Relaxed structures: P6/mmm YSi2(10-10) on P-4m2 InGaP2(001) [zincblende (100)]

2 cells of YSi2(10-10) on 2 of InGaP2(001), with [1-21-3] along [110]; the film is strained by +0.2% and −2.0% in the plane and +1.7% along its normal. The learned potential PET-MAD placed the film on the substrate, for up to three pairs of terminations. DFT then relaxed up to 6 Å on each side of the interface, with the rest of the substrate held and the rest of the film rigid, and the same atoms of each slab alone.

The strained slab of P6/mmm YSi2(10-10) alone (16 Si and 8 Y atoms), relaxed in r2SCAN+rVV10:
24
Lattice="3.9847 3.9847 0 -3.9847 3.9847 0 0 0 25.92" pbc="T T F"
Si -1.997 3.989 6.554
Si 1.987 3.989 6.554
Y -0.006 1.997 7.686
Y -0.006 5.982 7.687
Si -2 3.989 8.825
Si 1.985 3.989 8.825
Si -1.993 1.997 10.047
Si 1.992 1.997 10.047
Y 0 0.006 11.256
Y 0 3.99 11.256
Si -1.99 1.998 12.35
Si 1.994 1.998 12.35
Si -1.997 3.99 13.573
Si 1.987 3.99 13.573
Y -0.002 1.998 14.682
Y -0.002 5.982 14.682
Si -1.994 3.99 15.891
Si 1.991 3.99 15.891
Si -1.991 2 17.128
Si 1.994 2 17.128
Y -0.002 0.005 18.306
Y -0.002 3.99 18.306
Si 1.988 1.994 19.407
Si 1.988 5.978 19.407

The interface (8 Ga, 8 In, 16 P, 16 Si and 8 Y atoms), relaxed in r2SCAN+rVV10:
56
Lattice="3.9847 3.9847 0 -3.9847 3.9847 0 0 0 50.4" pbc="T T F"
In -0.005 0.008 7.524
P -0.003 2.363 7.86
P -0.003 5.621 7.861
Ga 1.988 1.993 9.252
Ga 1.987 5.978 9.252
P -2.006 3.985 10.584
P 2.007 3.985 10.585
In 0 0 12.131
In 0 3.985 12.131
P 0 1.992 13.679
P 0 5.977 13.679
Ga -1.992 1.992 14.986
Ga 1.992 1.992 14.986
P -1.992 3.985 16.292
P 1.992 3.985 16.292
In 0 0 17.84
In 0 3.985 17.84
P 0 1.992 19.389
P 0 5.977 19.389
Ga -1.992 1.992 20.695
Ga 1.992 1.992 20.695
P -1.992 3.985 22.002
P 1.992 3.985 22.002
In 0 0 23.55
In 0 3.985 23.55
P 0 2.016 25.099
P 0 5.954 25.099
Ga -1.992 5.976 26.427
Ga 1.992 5.976 26.427
P -2.356 3.984 27.762
P 2.357 3.984 27.762
In 0 3.978 28.472
Si 0.001 1.768 29.943
Si 0.001 6.182 29.95
Y -1.988 3.977 31.032
Y 1.99 3.977 31.031
Si 0.001 2.023 32.231
Si 0.001 5.93 32.237
Si -1.994 5.968 33.447
Si 1.994 5.968 33.447
Y -0.002 7.961 34.633
Y -0.002 3.977 34.658
Si -1.997 5.971 35.76
Si 1.988 5.971 35.76
Si -0.006 1.979 36.983
Si -0.006 5.964 36.983
Y -1.998 3.975 38.092
Y 1.987 3.975 38.092
Si -0.005 1.983 39.301
Si -0.005 5.968 39.301
Si -1.996 5.971 40.538
Si 1.989 5.971 40.538
Y -0.005 3.975 41.717
Y -0.006 7.96 41.717
Si -2.002 5.964 42.818
Si 1.983 5.964 42.818
